Relaxed structures: Fm-3m BaS(100) on P4/nmm BaHBr(001)

1 cell of BaS(100) on 1 of BaHBr(001), with [01-1] along [100]; the film is strained by +0.0% and +0.0% in the plane and +0.2% along its normal. The learned potential PET-MAD placed the film on the substrate, for up to three pairs of terminations. DFT then relaxed up to 6 Å on each side of the interface, with the rest of the substrate held and the rest of the film rigid, and the same atoms of each slab alone.

The interface (12 Ba, 6 Br, 6 H and 6 S atoms), relaxed in r2SCAN+rVV10:
30
Lattice="4.5178 0 0 0 4.5178 0 0 0 51.84" pbc="T T F"
Br 2.258 0.002 6.653
Ba 0 2.261 7.826
H 0 0 9.237
H 2.254 2.257 9.237
Ba 2.254 0.003 10.655
Br 0 2.259 11.741
Br 2.259 0 14.031
Ba 0 2.259 15.127
H 0 0 16.555
H 2.259 2.259 16.555
Ba 2.259 0 17.983
Br 0 2.259 19.079
Br 2.259 0 21.369
Ba 4.515 2.26 22.449
H 4.515 0.002 23.874
H 2.254 2.259 23.875
Ba 2.253 0.002 25.304
Br 4.512 2.261 26.174
S 2.237 0.005 29.211
Ba 4.495 2.264 29.338
Ba 2.232 0.005 32.441
S 4.49 2.264 32.486
S 2.229 0.006 35.657
Ba 4.488 2.264 35.657
Ba 2.229 0.006 38.859
S 4.488 2.264 38.859
S 2.231 0.011 42.074
Ba 4.492 2.269 42.066
Ba 2.233 0.006 45.205
S 4.491 2.267 45.2

The strained slab of Fm-3m BaS(100) alone (6 Ba and 6 S atoms), relaxed in r2SCAN+rVV10:
12
Lattice="4.5178 0 0 0 4.5178 0 0 0 30.24" pbc="T T F"
S 2.229 0.001 7.178
Ba 4.489 2.257 7.17
Ba 2.23 0.003 10.31
S 4.485 2.263 10.306
S 2.224 0.006 13.522
Ba 4.483 2.265 13.522
Ba 2.224 0.006 16.724
S 4.483 2.265 16.724
S 2.226 0.012 19.939
Ba 4.487 2.27 19.931
Ba 2.228 0.007 23.07
S 4.486 2.267 23.064
